Relaxed surfaces of BiHf2W7 (P4/mmm)

Miller indices refer to the conventional cell with roughly a = 3.2 Å, c = 17.0 Å. A slab's termination, or an adsorbate's site, needn't be the most stable one. Unless it was free, the lattice is the bulk crystal's, which may come from another functional.

A (001) slab (2 Bi, 4 Hf and 14 W atoms), relaxed in r2SCAN:
20
Lattice="4.5032 0 0 0 4.5032 0 0 0 33.0842" pbc="T T F"
Bi 0 0 8.152
Hf 2.252 0 10.078
Hf 0 2.252 10.078
W 0 0 11.826
W 2.252 2.252 11.846
W 2.252 0 13.368
W 0 2.252 13.368
W 0 0 14.973
W 2.252 2.252 14.983
W 2.252 0 16.542
W 0 2.252 16.542
W 0 0 18.101
W 2.252 2.252 18.111
W 2.252 0 19.717
W 0 2.252 19.717
W 0 0 21.238
W 2.252 2.252 21.258
Hf 2.252 0 23.006
Hf 0 2.252 23.006
Bi 2.252 2.252 24.932

A (001) slab (1 Bi, 2 Hf and 7 W atoms), relaxed in r2SCAN with the first 5 atoms held:
10
Lattice="3.1843 0 0 0 3.1843 0 0 0 30.5302" pbc="T T F"
W 0 0 11.839
W 1.592 1.592 13.369
W 0 0 14.979
W 1.592 1.592 16.542
W 0 0 18.105
Bi 0 0 7.645
Hf 1.592 1.592 10.007
W 1.592 1.592 19.723
W 0 0 21.271
Hf 1.592 1.592 22.962
